Relaxed crystal structures

Na2Te (Fm-3m), relaxed in PBE:
{"group": "Fm-3m", "cell": {"a": 7.336}, "sites": [["Na", "8c", 0.25, 0.25, 0.25], ["Te", "4a", 0, 0, 0]]}

CsNaTe (P4/nmm), relaxed in PBE:
{"group": "P4/nmm", "origin": 2, "cell": {"a": 5.354, "c": 8.676}, "sites": [["Na", "2a", 0.75, 0.25, 0], ["Te", "2c", 0.25, 0.25, 0.2008], ["Cs", "2c", 0.25, 0.25, 0.6575]]}

KNaTe (Pnma), relaxed in PBE:
{"group": "Pnma", "cell": {"a": 8.638, "b": 5.145, "c": 9.408}, "sites": [["K", "4c", 0.0159, 0.25, 0.6843], ["Na", "4c", 0.1449, 0.25, 0.0722], ["Te", "4c", 0.7766, 0.25, 0.109]]}

Na4SnTe4 (P-421c), relaxed in PBE:
{"group": "P-42_1c", "cell": {"a": 8.898, "c": 7.892}, "sites": [["Sn", "2a", 0, 0, 0], ["Te", "8e", 0.0962, 0.2447, 0.1939], ["Na", "8e", 0.1963, 0.5978, 0.0268]]}

Na3TaTe4 (P-43m), relaxed in PBE:
{"group": "P-43m", "cell": {"a": 7.614}, "sites": [["Ta", "1a", 0, 0, 0], ["Na", "3d", 0.5, 0, 0], ["Te", "4e", 0.2005, 0.2005, 0.2005]]}

Na3VTe4 (P-43m), relaxed in PBE:
{"group": "P-43m", "cell": {"a": 7.59}, "sites": [["V", "1a", 0, 0, 0], ["Na", "3d", 0.5, 0, 0], ["Te", "4e", 0.1928, 0.1928, 0.1928]]}

Na3SbTe4 (P-43m), relaxed in PBE:
{"group": "P-43m", "cell": {"a": 7.714}, "sites": [["Sb", "1a", 0, 0, 0], ["Na", "3d", 0.5, 0, 0], ["Te", "4e", 0.2052, 0.2052, 0.2052]]}

NaTe (P63/mmc), relaxed in PBE:
{"group": "P6_3/mmc", "cell": {"a": 5.069, "c": 11.779}, "sites": [["Na", "2a", 0, 0, 0], ["Na", "2c", "1/3", "2/3", 0.25], ["Te", "4f", "1/3", "2/3", 0.6287]]}

NaTe (Im-3m), relaxed in PBE:
{"group": "Im-3m", "cell": {"a": 11.103}, "sites": [["Na", "12d", 0.25, 0, 0.5], ["Te", "12e", 0.3704, 0, 0]]}

Cs2Na2Te (P63/mmc), relaxed in PBE:
{"group": "P6_3/mmc", "cell": {"a": 5.355, "c": 23.133}, "sites": [["Na", "2a", 0, 0, 0], ["Na", "2b", 0, 0, 0.25], ["Te", "2d", "1/3", "2/3", 0.75], ["Cs", "4f", "1/3", "2/3", 0.1348]]}

Na3NbTe4 (P-43m), relaxed in PBE:
{"group": "P-43m", "cell": {"a": 7.613}, "sites": [["Nb", "1a", 0, 0, 0], ["Na", "3d", 0.5, 0, 0], ["Te", "4e", 0.2007, 0.2007, 0.2007]]}

Na3TaTe4 (P-421c), relaxed in PBE:
{"group": "P-42_1c", "cell": {"a": 8.042, "c": 8.186}, "sites": [["Ta", "2b", 0, 0, 0.5], ["Na", "2a", 0, 0, 0], ["Na", "4d", 0, 0.5, 0.4349], ["Te", "8e", 0.2847, 0.3384, 0.1837]]}
